Relaxed structures from a DFT study of gaseous LuCl; name: lutetium monochloride

They can include metastable forms and fragments. An ion may have rearranged or come apart. Learned potentials proposed many of the starting structures.

The neutral form of LuCl (1 Cl and 1 Lu atoms, singlet), relaxed in ωB97X-D3(BJ):
2
pbc="F F F"
Lu -0.162 -0.41 -1.1
Cl 0.162 0.41 1.1

The cation of LuCl (1 Cl and 1 Lu atoms, charge +1, doublet), relaxed in ωB97X-D3(BJ):
2
pbc="F F F"
Lu -0.135 -0.409 -1.052
Cl 0.135 0.409 1.052

The anion of LuCl (1 Cl and 1 Lu atoms, charge -1, doublet), relaxed in ωB97X-D3(BJ):
2
pbc="F F F"
Lu -0.152 -0.439 -1.124
Cl 0.152 0.439 1.124
